Relaxed structures from a DFT study of the reaction O-H* + O-SiH2(NEt2)* → (O)2SiH2* + HNEt2 (later ligand exchange; following O-H* + SiH2(NEt2)2 → O-SiH2(NEt2)* + HNEt2; the grafted Si is bonded to one O of the surface) on amorphous SiO2 with 4.1 OH per nm²

They can include metastable forms and reference structures, such as a clean host or a free molecule. Learned potentials proposed many of the starting structures, and made any amorphous part.

A slab (C4H23NO60Si30), relaxed in r2SCAN+rVV10 with the first 34 atoms held:
118
Lattice="12.0481 0 0 -0.1842 12.0409 0 0 0 25" pbc="T T F"
H 6.495 8.504 6
H 1.397 2.37 6.221
H 5.891 4.253 6.189
H 11.44 11.547 6.235
O 0.269 11.591 6.618
O 0.771 2.226 6.933
O 8.161 3.645 7.092
H 10.633 4.226 7.212
Si 6.606 3.958 7.436
Si 6.571 8.685 7.449
Si 0.771 0.764 7.654
O 7.192 10.182 7.744
H 2.94 4.14 7.884
Si 9.444 3.98 8.027
O 5.941 2.668 8.148
O 7.549 7.546 8.092
O 5.076 8.57 8.086
O 2.237 0.405 8.21
O 6.488 5.182 8.481
O 9.145 0.083 8.704
O 11.695 0.874 8.784
O 9.067 5.368 8.81
O 3.884 10.753 8.875
O 9.703 2.679 8.951
Si 7.654 6.183 8.968
Si 7.948 10.878 9.001
Si 3.326 0.06 9.347
Si 10.2 1.178 9.301
Si 4.285 9.267 9.312
O 8.806 9.659 9.647
O 2.968 8.441 9.835
O 6.863 11.426 10.101
O 5.329 9.28 10.562
O 2.308 11.819 10.685
Si 3.016 4.295 9.328
O 3.02 5.891 9.455
O 4.472 1.163 9.66
Si 5.366 2.513 9.669
O 4.383 3.744 9.99
O 1.803 3.594 10.148
O 7.321 6.419 10.536
Si 2.85 7.018 10.567
O 6.53 2.62 10.807
O 10.349 1.097 10.903
Si 9.198 9.474 11.215
O 1.401 6.781 11.261
O 10.684 9.999 11.497
O 11.729 3.277 11.554
O 4.131 7.028 11.577
Si 1.297 3.313 11.663
O 9.001 7.961 11.715
Si 7.106 11.49 11.705
O 9.04 3.18 11.78
Si 10.45 2.363 11.919
Si 4.96 8.4 11.909
O 7.961 0.861 12.048
Si 7.606 2.436 12.012
Si 7.657 7.082 11.965
Si 2.01 0.283 12.14
O 8.178 10.36 12.102
O 1.952 1.917 12.209
O 0.334 11.788 12.379
O 6.405 7.991 12.493
O 1.697 4.578 12.633
Si 1.174 6.125 12.732
O 5.863 11.317 12.724
O 3.968 9.258 12.846
Si 11.418 10.582 12.813
O 7.947 6.047 13.166
O 11.711 6.145 13.336
O 2.769 11.627 13.267
O 10.722 1.831 13.412
O 0.214 9.324 13.375
O 7.116 2.77 13.517
O 1.96 7.191 13.688
O 10.344 11.23 13.864
Si 3.373 10.278 13.954
Si 1.17 8.462 14.363
Si 5.956 11.275 14.376
Si 10.299 0.693 14.482
H 8.018 10.4 14.492
H 2.812 3.091 14.68
Si 8.263 6.44 14.724
O 8.756 0.999 14.839
Si 11.223 6.586 14.842
O 9.726 7.16 14.757
O 6.229 0.729 14.941
Si 7.368 1.869 14.875
H 1.142 2.632 14.908
O 2.285 9.501 14.879
O 7.137 10.261 14.858
O 4.575 10.676 14.937
H 3.218 5.376 15.114
H 7.036 8.3 15.154
C 2.05 2.924 15.448
O 7.132 7.363 15.384
O 0.17 7.747 15.427
O 8.387 5.075 15.607
O 11.255 0.741 15.781
H 2.595 0.864 15.787
O 11.239 5.296 15.824
H 9.292 4.909 15.914
H 7.515 3.709 16.076
N 1.813 4.201 16.135
C 2.93 5.151 16.148
O 7.24 2.777 16.182
H 11.23 1.512 16.355
C 2.468 1.782 16.366
H 4.615 3.81 16.463
H 2.565 6.091 16.575
Si 0.315 4.566 16.825
H 3.407 1.996 16.874
C 4.157 4.689 16.918
H 4.907 5.483 16.919
H 1.705 1.593 17.124
H 11.674 3.302 17.193
H 3.905 4.448 17.953
H 0.497 5.478 17.972

A slab (C4H23NO60Si30), relaxed in r2SCAN+rVV10 with the first 34 atoms held:
118
Lattice="12.0481 0 0 -0.1842 12.0409 0 0 0 25" pbc="T T F"
H 6.495 8.504 6
H 1.397 2.37 6.221
H 5.891 4.253 6.189
H 11.44 11.547 6.235
O 0.269 11.591 6.618
O 0.771 2.226 6.933
O 8.161 3.645 7.092
H 10.633 4.226 7.212
Si 6.606 3.958 7.436
Si 6.571 8.685 7.449
Si 0.771 0.764 7.654
O 7.192 10.182 7.744
H 2.94 4.14 7.884
Si 9.444 3.98 8.027
O 5.941 2.668 8.148
O 7.549 7.546 8.092
O 5.076 8.57 8.086
O 2.237 0.405 8.21
O 6.488 5.182 8.481
O 9.145 0.083 8.704
O 11.695 0.874 8.784
O 9.067 5.368 8.81
O 3.884 10.753 8.875
O 9.703 2.679 8.951
Si 7.654 6.183 8.968
Si 7.948 10.878 9.001
Si 3.326 0.06 9.347
Si 10.2 1.178 9.301
Si 4.285 9.267 9.312
O 8.806 9.659 9.647
O 2.968 8.441 9.835
O 6.863 11.426 10.101
O 5.329 9.28 10.562
O 2.308 11.819 10.685
Si 3.01 4.291 9.331
O 3.011 5.887 9.461
O 4.472 1.163 9.661
Si 5.365 2.514 9.669
O 4.38 3.743 9.99
O 1.799 3.586 10.152
O 7.326 6.418 10.538
Si 2.852 7.019 10.57
O 6.53 2.624 10.808
O 10.351 1.091 10.901
Si 9.203 9.474 11.212
O 1.409 6.789 11.277
O 10.692 9.994 11.483
O 11.732 3.265 11.581
O 4.137 7.028 11.575
Si 1.301 3.31 11.673
O 9.006 7.962 11.717
Si 7.11 11.489 11.704
O 9.045 3.177 11.779
Si 10.449 2.349 11.925
Si 4.963 8.4 11.91
O 7.962 0.862 12.042
Si 7.61 2.435 12.008
Si 7.661 7.084 11.967
Si 2.015 0.283 12.143
O 8.186 10.363 12.101
O 1.96 1.918 12.224
O 0.338 11.788 12.379
O 6.409 7.994 12.492
O 1.712 4.578 12.632
Si 1.195 6.126 12.748
O 5.87 11.315 12.728
Si 11.431 10.57 12.8
O 3.973 9.258 12.85
O 7.955 6.055 13.174
O 0.241 9.314 13.345
O 2.777 11.63 13.266
O 10.695 1.789 13.409
O 11.731 6.145 13.35
O 7.127 2.765 13.518
O 1.979 7.193 13.702
O 10.353 11.194 13.859
Si 3.378 10.282 13.955
Si 1.182 8.467 14.36
Si 5.958 11.277 14.379
Si 10.287 0.651 14.481
H 8.026 10.415 14.517
Si 8.268 6.457 14.729
O 8.741 0.95 14.834
H 0.242 3.196 14.805
H 2.579 3.201 14.809
Si 11.235 6.605 14.849
O 9.735 7.171 14.771
O 6.22 0.734 14.943
Si 7.377 1.858 14.871
O 2.287 9.512 14.882
O 7.14 10.267 14.868
O 4.58 10.674 14.941
H 3.733 4.456 15.195
H 7.044 8.323 15.151
O 7.14 7.387 15.384
O 0.167 7.779 15.425
C 2.976 3.797 15.634
O 8.387 5.093 15.619
O 11.224 0.693 15.795
O 11.254 5.318 15.84
Si 0.281 4.058 16
H 9.273 4.967 15.989
H 3.263 6.946 15.954
H 7.542 3.706 16.057
H 4.376 2.254 16.2
O 7.281 2.771 16.176
N 1.874 4.62 16.154
H 11.108 1.4 16.434
C 3.613 2.878 16.667
H 4.339 5.891 16.868
C 3.402 6.447 16.913
H 2.864 2.221 17.116
H 11.75 3.328 17.17
C 2.221 5.546 17.242
H 1.34 6.165 17.438
H 4.099 3.438 17.468
H 3.51 7.208 17.687
H 2.432 4.994 18.168

A slab (C4H23NO60Si30), relaxed in r2SCAN+rVV10 with the first 34 atoms held:
118
Lattice="12.0481 0 0 -0.1842 12.0409 0 0 0 25" pbc="T T F"
H 6.495 8.504 6
H 1.397 2.37 6.221
H 5.891 4.253 6.189
H 11.44 11.547 6.235
O 0.269 11.591 6.618
O 0.771 2.226 6.933
O 8.161 3.645 7.092
H 10.633 4.226 7.212
Si 6.606 3.958 7.436
Si 6.571 8.685 7.449
Si 0.771 0.764 7.654
O 7.192 10.182 7.744
H 2.94 4.14 7.884
Si 9.444 3.98 8.027
O 5.941 2.668 8.148
O 7.549 7.546 8.092
O 5.076 8.57 8.086
O 2.237 0.405 8.21
O 6.488 5.182 8.481
O 9.145 0.083 8.704
O 11.695 0.874 8.784
O 9.067 5.368 8.81
O 3.884 10.753 8.875
O 9.703 2.679 8.951
Si 7.654 6.183 8.968
Si 7.948 10.878 9.001
Si 3.326 0.06 9.347
Si 10.2 1.178 9.301
Si 4.285 9.267 9.312
O 8.806 9.659 9.647
O 2.968 8.441 9.835
O 6.863 11.426 10.101
O 5.329 9.28 10.562
O 2.308 11.819 10.685
Si 3.014 4.293 9.328
O 3.014 5.888 9.462
O 4.471 1.163 9.659
Si 5.365 2.514 9.67
O 4.381 3.744 9.99
O 1.802 3.583 10.139
O 7.32 6.418 10.537
Si 2.85 7.02 10.57
O 6.523 2.618 10.814
O 10.34 1.088 10.902
Si 9.199 9.471 11.214
O 1.401 6.795 11.264
O 11.715 3.27 11.527
O 10.687 9.988 11.495
Si 1.281 3.309 11.649
O 4.131 7.029 11.579
O 8.999 7.959 11.715
Si 7.107 11.488 11.705
O 9.034 3.177 11.777
Si 10.443 2.358 11.913
Si 4.959 8.402 11.911
Si 7.602 2.433 12.016
Si 7.655 7.081 11.966
Si 2.006 0.283 12.14
O 7.957 0.859 12.052
O 8.181 10.359 12.1
O 1.937 1.919 12.214
O 0.332 11.783 12.371
O 6.404 7.991 12.494
O 1.661 4.578 12.615
Si 1.166 6.131 12.73
O 5.865 11.311 12.726
O 3.967 9.263 12.846
Si 11.422 10.574 12.809
O 7.948 6.046 13.167
O 11.698 6.175 13.316
O 2.765 11.632 13.27
O 10.727 1.831 13.404
O 0.227 9.321 13.369
O 7.122 2.765 13.525
O 1.963 7.179 13.698
O 10.345 11.222 13.857
H 3.624 4.206 13.96
Si 3.373 10.283 13.955
H 4.01 2.513 14.289
Si 1.178 8.458 14.362
Si 5.962 11.267 14.378
Si 10.316 0.688 14.475
H 8.023 10.389 14.505
Si 8.262 6.435 14.726
O 8.775 0.997 14.844
C 3.763 3.47 14.751
Si 11.224 6.596 14.83
O 9.723 7.159 14.768
O 6.249 0.718 14.947
Si 7.384 1.863 14.881
O 2.292 9.497 14.881
O 7.137 10.246 14.859
O 4.576 10.681 14.937
H 1.727 2.834 14.978
H 7.03 8.287 15.159
H 4.621 3.765 15.356
O 7.127 7.35 15.389
O 0.166 7.756 15.424
C 2.507 3.296 15.592
O 8.397 5.067 15.606
O 11.293 0.73 15.757
O 11.266 5.29 15.792
H 3.582 5.836 15.792
H 9.305 4.9 15.902
H 7.538 3.701 16.079
N 1.955 4.555 16.139
O 7.253 2.773 16.187
H 11.357 1.539 16.273
H 2.728 2.586 16.401
C 2.933 5.541 16.622
Si 0.38 4.603 16.772
H 2.382 6.444 16.905
H 11.919 3.221 16.97
H 4.328 4.16 17.56
C 3.764 5.061 17.803
H 0.358 5.381 18.029
H 4.48 5.83 18.097
H 3.125 4.839 18.661

A slab (C4H23NO60Si30), relaxed in r2SCAN+rVV10 with the first 34 atoms held:
118
Lattice="12.0481 0 0 -0.1842 12.0409 0 0 0 25" pbc="T T F"
H 6.495 8.504 6
H 1.397 2.37 6.221
H 5.891 4.253 6.189
H 11.44 11.547 6.236
O 0.269 11.59 6.618
O 0.771 2.226 6.933
O 8.161 3.645 7.092
H 10.634 4.226 7.212
Si 6.606 3.958 7.436
Si 6.571 8.685 7.449
Si 0.771 0.764 7.654
O 7.192 10.182 7.744
H 2.94 4.14 7.884
Si 9.444 3.98 8.027
O 5.941 2.668 8.148
O 7.549 7.546 8.092
O 5.076 8.57 8.086
O 2.237 0.405 8.21
O 6.488 5.182 8.481
O 9.145 0.083 8.704
O 11.695 0.874 8.784
O 9.067 5.368 8.81
O 3.884 10.753 8.875
O 9.703 2.679 8.951
Si 7.654 6.183 8.968
Si 7.948 10.878 9
Si 3.326 0.06 9.346
Si 10.2 1.178 9.301
Si 4.285 9.267 9.312
O 8.806 9.659 9.647
O 2.968 8.441 9.835
O 6.863 11.426 10.101
O 5.329 9.28 10.562
O 2.308 11.819 10.685
Si 3.014 4.295 9.33
O 3.007 5.89 9.459
O 4.471 1.164 9.661
Si 5.364 2.515 9.668
O 4.386 3.749 9.99
O 1.809 3.583 10.15
O 7.316 6.426 10.531
Si 2.847 7.02 10.572
O 6.528 2.615 10.812
O 10.339 1.089 10.904
Si 9.199 9.467 11.213
O 1.404 6.792 11.276
O 11.73 3.265 11.537
O 10.681 10.001 11.494
O 4.138 7.026 11.567
Si 1.296 3.311 11.666
O 9.001 7.957 11.714
Si 7.104 11.48 11.702
O 9.042 3.171 11.773
Si 10.455 2.358 11.915
Si 4.964 8.395 11.909
Si 7.611 2.43 12.006
Si 7.659 7.073 11.966
Si 2.007 0.284 12.141
O 7.948 0.852 12.067
O 8.179 10.355 12.105
O 1.955 1.918 12.219
O 0.326 11.798 12.371
O 6.409 7.987 12.498
O 1.682 4.579 12.63
Si 1.162 6.129 12.745
O 5.854 11.288 12.71
Si 11.422 10.581 12.807
O 3.97 9.247 12.854
O 7.951 6.014 13.138
O 11.705 6.165 13.343
O 2.76 11.618 13.267
O 10.728 1.83 13.407
O 0.237 9.334 13.356
O 7.14 2.763 13.524
O 1.961 7.179 13.712
H 3.93 4.74 13.761
O 10.346 11.226 13.868
Si 3.361 10.268 13.955
H 5.651 4.865 14.124
H 4.615 6.298 14.21
C 4.661 5.227 14.407
Si 1.16 8.454 14.367
H 7.969 10.267 14.356
Si 5.953 11.232 14.357
Si 10.326 0.701 14.48
H 3.786 2.584 14.512
Si 8.29 6.328 14.715
O 9.703 7.136 14.749
Si 7.387 1.83 14.849
O 7.134 10.224 14.838
O 6.248 0.694 14.91
O 8.786 1.008 14.877
Si 11.211 6.576 14.871
O 2.276 9.497 14.885
O 4.565 10.674 14.938
H 7.011 8.122 15.221
H 1.467 2.216 15.336
H 1.841 3.932 15.347
O 7.127 7.186 15.43
O 0.137 7.779 15.419
O 8.589 4.959 15.51
C 3.568 2.626 15.588
O 11.304 0.901 15.749
C 2.104 2.973 15.796
H 7.948 4.267 15.753
C 4.377 4.964 15.878
O 11.345 5.325 15.874
H 3.769 1.623 15.976
H 10.518 4.838 16
O 7.208 2.775 16.146
H 3.38 5.337 16.136
N 4.484 3.553 16.261
H 11.313 0.249 16.45
H 5.085 5.533 16.487
H 1.86 3.023 16.859
Si 5.838 3.013 17.114
H 5.547 1.707 17.74
H 6.291 4.058 18.052

A slab (C4H23NO60Si30), relaxed in r2SCAN+rVV10 with the first 34 atoms held:
118
Lattice="12.0481 0 0 -0.1842 12.0409 0 0 0 27.5" pbc="T T F"
H 6.495 8.504 6
H 1.397 2.37 6.221
H 5.891 4.253 6.189
H 11.44 11.547 6.236
O 0.269 11.59 6.618
O 0.771 2.226 6.933
O 8.161 3.645 7.092
H 10.634 4.226 7.212
Si 6.606 3.958 7.436
Si 6.571 8.685 7.449
Si 0.771 0.764 7.654
O 7.192 10.182 7.744
H 2.94 4.14 7.884
Si 9.444 3.98 8.027
O 5.941 2.668 8.148
O 7.549 7.546 8.092
O 5.076 8.57 8.086
O 2.237 0.405 8.21
O 6.488 5.182 8.481
O 9.145 0.083 8.704
O 11.695 0.874 8.784
O 9.067 5.368 8.81
O 3.884 10.753 8.875
O 9.703 2.679 8.951
Si 7.654 6.183 8.968
Si 7.948 10.878 9
Si 3.326 0.06 9.346
Si 10.2 1.178 9.301
Si 4.285 9.267 9.312
O 8.806 9.659 9.647
O 2.968 8.441 9.835
O 6.863 11.426 10.101
O 5.329 9.28 10.562
O 2.308 11.819 10.685
Si 3.014 4.295 9.33
O 3.007 5.89 9.46
O 4.471 1.164 9.66
Si 5.364 2.515 9.668
O 4.387 3.75 9.989
O 1.809 3.584 10.15
O 7.316 6.426 10.531
Si 2.847 7.02 10.572
O 6.527 2.614 10.812
O 10.339 1.089 10.903
Si 9.199 9.467 11.213
O 1.405 6.792 11.277
O 11.73 3.266 11.536
O 10.681 10.001 11.495
O 4.139 7.026 11.568
Si 1.297 3.311 11.666
O 9.001 7.957 11.714
Si 7.103 11.48 11.702
O 9.042 3.171 11.771
Si 10.455 2.359 11.914
Si 4.964 8.396 11.91
Si 7.611 2.43 12.005
Si 7.659 7.073 11.966
Si 2.007 0.284 12.141
O 7.947 0.852 12.068
O 8.179 10.355 12.104
O 1.956 1.919 12.219
O 0.325 11.8 12.371
O 6.409 7.987 12.499
O 1.681 4.579 12.631
Si 1.162 6.129 12.747
O 5.854 11.287 12.709
Si 11.423 10.583 12.807
O 3.97 9.247 12.855
O 7.951 6.014 13.138
O 11.705 6.166 13.344
O 2.76 11.619 13.267
O 10.727 1.831 13.406
O 0.238 9.336 13.355
O 7.142 2.765 13.524
O 1.96 7.179 13.714
H 3.923 4.732 13.767
O 10.347 11.227 13.868
Si 3.36 10.269 13.955
H 5.646 4.851 14.13
H 4.615 6.288 14.215
C 4.656 5.217 14.413
Si 1.16 8.455 14.366
H 7.97 10.268 14.358
Si 5.953 11.232 14.356
Si 10.326 0.702 14.48
H 3.786 2.575 14.518
Si 8.289 6.328 14.715
O 9.702 7.137 14.749
Si 7.388 1.831 14.848
O 7.134 10.225 14.839
O 6.248 0.695 14.907
O 8.786 1.009 14.879
Si 11.211 6.578 14.871
O 2.277 9.497 14.886
O 4.565 10.676 14.938
H 7.007 8.122 15.217
H 1.468 2.201 15.339
H 1.836 3.918 15.352
O 7.126 7.187 15.43
O 0.135 7.781 15.419
O 8.588 4.96 15.512
C 3.567 2.617 15.594
O 11.304 0.904 15.748
C 2.101 2.96 15.8
H 7.946 4.268 15.753
C 4.373 4.956 15.885
O 11.346 5.327 15.876
H 3.769 1.614 15.982
H 10.52 4.838 16.002
O 7.206 2.776 16.145
H 3.375 5.328 16.143
N 4.48 3.544 16.269
H 11.327 0.245 16.443
H 5.08 5.526 16.494
H 1.855 3.009 16.862
Si 5.838 3.006 17.116
H 5.551 1.696 17.736
H 6.29 4.047 18.059

A slab (H12O60Si30), relaxed in r2SCAN+rVV10 with the first 34 atoms held:
102
Lattice="12.0481 0 0 -0.1842 12.0409 0 0 0 27.5" pbc="T T F"
H 6.495 8.504 6
H 1.397 2.37 6.221
H 5.891 4.253 6.189
H 11.44 11.547 6.236
O 0.269 11.59 6.618
O 0.771 2.226 6.933
O 8.161 3.645 7.092
H 10.634 4.226 7.212
Si 6.606 3.958 7.436
Si 6.571 8.685 7.449
Si 0.771 0.764 7.654
O 7.192 10.182 7.744
H 2.94 4.14 7.884
Si 9.444 3.98 8.027
O 5.941 2.668 8.148
O 7.549 7.546 8.092
O 5.076 8.57 8.086
O 2.237 0.405 8.21
O 6.488 5.182 8.481
O 9.145 0.083 8.704
O 11.695 0.874 8.784
O 9.067 5.368 8.81
O 3.884 10.753 8.875
O 9.703 2.679 8.951
Si 7.654 6.183 8.968
Si 7.948 10.878 9
Si 3.326 0.06 9.346
Si 10.2 1.178 9.301
Si 4.285 9.267 9.312
O 8.806 9.659 9.647
O 2.968 8.441 9.835
O 6.863 11.426 10.101
O 5.329 9.28 10.562
O 2.308 11.819 10.685
Si 3.012 4.296 9.33
O 3.005 5.891 9.462
O 4.472 1.165 9.661
Si 5.364 2.517 9.67
O 4.385 3.751 9.986
O 1.808 3.586 10.154
O 7.32 6.422 10.534
Si 2.847 7.02 10.576
O 6.523 2.627 10.82
O 10.342 1.09 10.902
Si 9.201 9.472 11.213
O 1.408 6.788 11.288
O 11.731 3.268 11.546
O 10.689 9.991 11.489
O 4.136 7.027 11.575
Si 1.3 3.309 11.671
O 9 7.962 11.716
Si 7.106 11.488 11.703
O 9.043 3.178 11.775
Si 10.454 2.358 11.913
Si 4.959 8.4 11.91
O 7.953 0.862 12.049
Si 7.611 2.437 12.012
Si 7.654 7.086 11.962
Si 2.012 0.282 12.142
O 8.188 10.368 12.104
O 1.953 1.914 12.218
O 0.332 11.787 12.365
O 6.408 8.002 12.489
O 1.69 4.57 12.641
O 5.861 11.31 12.719
Si 1.171 6.117 12.755
Si 11.444 10.56 12.798
O 3.966 9.254 12.851
O 7.935 6.046 13.159
O 11.707 6.153 13.348
O 0.259 9.31 13.336
O 2.761 11.618 13.269
O 10.72 1.82 13.403
O 7.157 2.758 13.54
O 1.969 7.163 13.725
O 10.383 11.196 13.877
Si 3.363 10.27 13.958
Si 1.173 8.443 14.367
H 8 10.373 14.419
Si 5.95 11.262 14.368
Si 10.337 0.673 14.466
Si 8.231 6.45 14.719
O 8.779 0.913 14.824
O 9.705 7.125 14.765
O 7.141 10.257 14.845
O 6.243 0.718 14.935
Si 7.422 1.811 14.857
Si 11.215 6.573 14.87
O 2.281 9.493 14.888
O 4.571 10.676 14.937
H 7.06 8.36 15.152
O 7.126 7.416 15.366
O 0.135 7.777 15.417
O 8.276 5.092 15.594
O 11.292 0.92 15.745
O 11.363 5.334 15.892
H 10.631 4.716 15.952
O 7.388 2.712 16.178
H 11.362 0.25 16.426
Si 7.316 4.274 16.633
H 5.929 4.77 16.557
H 7.879 4.366 17.992

A slab (H12O60Si30), relaxed in r2SCAN+rVV10 with the first 34 atoms held:
102
Lattice="12.0481 0 0 -0.1842 12.0409 0 0 0 27.5" pbc="T T F"
H 6.495 8.504 6
H 1.397 2.37 6.221
H 5.891 4.253 6.189
H 11.44 11.547 6.236
O 0.269 11.59 6.618
O 0.771 2.226 6.933
O 8.161 3.645 7.092
H 10.634 4.226 7.212
Si 6.606 3.958 7.436
Si 6.571 8.685 7.449
Si 0.771 0.764 7.654
O 7.192 10.182 7.744
H 2.94 4.14 7.884
Si 9.444 3.98 8.027
O 5.941 2.668 8.148
O 7.549 7.546 8.092
O 5.076 8.57 8.086
O 2.237 0.405 8.21
O 6.488 5.182 8.481
O 9.145 0.083 8.704
O 11.695 0.874 8.784
O 9.067 5.368 8.81
O 3.884 10.753 8.875
O 9.703 2.679 8.951
Si 7.654 6.183 8.968
Si 7.948 10.878 9
Si 3.326 0.06 9.346
Si 10.2 1.178 9.301
Si 4.285 9.267 9.312
O 8.806 9.659 9.647
O 2.968 8.441 9.835
O 6.863 11.426 10.101
O 5.329 9.28 10.562
O 2.308 11.819 10.685
Si 3.015 4.294 9.33
O 3.009 5.891 9.456
O 4.472 1.165 9.661
Si 5.366 2.516 9.672
O 4.387 3.75 9.988
O 1.811 3.586 10.155
O 7.324 6.425 10.533
Si 2.851 7.018 10.57
O 6.523 2.626 10.824
O 10.341 1.09 10.902
Si 9.2 9.475 11.214
O 1.407 6.78 11.276
O 11.731 3.266 11.543
O 10.686 10 11.493
O 4.138 7.023 11.57
Si 1.3 3.303 11.668
O 9.005 7.965 11.717
Si 7.104 11.487 11.703
O 9.041 3.176 11.779
Si 10.452 2.359 11.913
Si 4.961 8.397 11.909
Si 7.608 2.436 12.02
Si 7.659 7.086 11.963
Si 2.012 0.276 12.144
O 7.949 0.86 12.053
O 8.185 10.367 12.104
O 1.952 1.909 12.221
O 0.334 11.782 12.372
O 6.41 8.001 12.486
O 1.689 4.563 12.645
Si 1.168 6.112 12.74
O 5.856 11.305 12.716
O 3.962 9.245 12.848
Si 11.436 10.564 12.807
O 7.944 6.047 13.156
O 11.704 6.129 13.338
O 0.24 9.303 13.346
O 2.761 11.609 13.269
O 10.727 1.819 13.401
O 7.154 2.757 13.547
O 1.959 7.154 13.718
O 10.38 11.206 13.885
Si 3.359 10.258 13.958
Si 1.159 8.432 14.367
H 8.008 10.408 14.442
Si 5.943 11.261 14.365
Si 10.328 0.686 14.47
Si 8.203 6.426 14.73
O 8.768 0.913 14.823
O 9.7 7.06 14.821
O 7.143 10.269 14.848
O 6.228 0.719 14.928
Si 7.408 1.813 14.866
Si 11.21 6.528 14.863
O 2.273 9.479 14.883
O 4.568 10.664 14.935
H 7.091 8.384 15.128
O 7.123 7.44 15.346
O 0.127 7.743 15.41
O 8.148 5.066 15.567
O 11.281 0.948 15.75
O 11.255 5.245 15.845
H 0.001 4.713 15.917
O 7.36 2.678 16.207
H 11.156 0.429 16.546
Si 7.604 4.176 16.801
H 6.324 4.704 17.31
H 8.626 4.094 17.861

A slab (H12O60Si30), relaxed in r2SCAN+rVV10 with the first 34 atoms held:
102
Lattice="12.0481 0 0 -0.1842 12.0409 0 0 0 27.5" pbc="T T F"
H 6.495 8.504 6
H 1.397 2.37 6.221
H 5.891 4.253 6.189
H 11.44 11.547 6.236
O 0.269 11.59 6.618
O 0.771 2.226 6.933
O 8.161 3.645 7.092
H 10.634 4.226 7.212
Si 6.606 3.958 7.436
Si 6.571 8.685 7.449
Si 0.771 0.764 7.654
O 7.192 10.182 7.744
H 2.94 4.14 7.884
Si 9.444 3.98 8.027
O 5.941 2.668 8.148
O 7.549 7.546 8.092
O 5.076 8.57 8.086
O 2.237 0.405 8.21
O 6.488 5.182 8.481
O 9.145 0.083 8.704
O 11.695 0.874 8.784
O 9.067 5.368 8.81
O 3.884 10.753 8.875
O 9.703 2.679 8.951
Si 7.654 6.183 8.968
Si 7.948 10.878 9
Si 3.326 0.06 9.346
Si 10.2 1.178 9.301
Si 4.285 9.267 9.312
O 8.806 9.659 9.647
O 2.968 8.441 9.835
O 6.863 11.426 10.101
O 5.329 9.28 10.562
O 2.308 11.819 10.685
Si 3.012 4.295 9.33
O 3.004 5.891 9.461
O 4.472 1.165 9.661
Si 5.364 2.518 9.67
O 4.385 3.751 9.986
O 1.808 3.583 10.153
O 7.321 6.42 10.535
Si 2.846 7.02 10.575
O 6.523 2.628 10.819
O 10.343 1.09 10.902
Si 9.201 9.473 11.214
O 1.406 6.788 11.285
O 11.732 3.268 11.547
O 10.689 9.991 11.494
O 4.136 7.027 11.573
Si 1.301 3.308 11.671
O 9 7.962 11.715
Si 7.107 11.488 11.703
O 9.044 3.179 11.773
Si 10.455 2.359 11.912
Si 4.958 8.4 11.91
O 7.954 0.862 12.048
Si 7.612 2.438 12.009
Si 7.654 7.086 11.962
Si 2.011 0.28 12.142
O 8.187 10.368 12.104
O 1.953 1.912 12.218
O 0.333 11.784 12.368
O 6.407 8.002 12.488
O 1.693 4.57 12.638
O 5.861 11.313 12.72
Si 1.172 6.116 12.753
Si 11.444 10.559 12.804
O 3.967 9.254 12.851
O 7.933 6.052 13.165
O 11.709 6.15 13.347
O 0.255 9.306 13.344
O 2.763 11.616 13.269
O 10.717 1.82 13.402
O 7.161 2.758 13.539
O 1.971 7.163 13.721
O 10.386 11.198 13.884
Si 3.362 10.268 13.959
Si 1.173 8.438 14.37
Si 5.947 11.267 14.369
Si 10.339 0.677 14.468
H 8.008 10.4 14.452
Si 8.228 6.469 14.722
O 8.777 0.905 14.824
O 9.707 7.131 14.766
O 6.239 0.724 14.936
Si 7.425 1.809 14.854
Si 11.213 6.565 14.868
O 2.28 9.491 14.889
O 7.14 10.265 14.851
O 4.57 10.676 14.937
H 7.063 8.389 15.14
O 7.126 7.445 15.36
O 0.14 7.762 15.419
O 8.258 5.121 15.616
O 11.292 0.941 15.744
O 11.338 5.314 15.878
H 10.559 4.764 15.995
O 7.405 2.721 16.172
H 5.812 4.715 16.231
H 11.29 0.333 16.484
Si 7.191 4.294 16.542
H 7.534 4.462 17.964
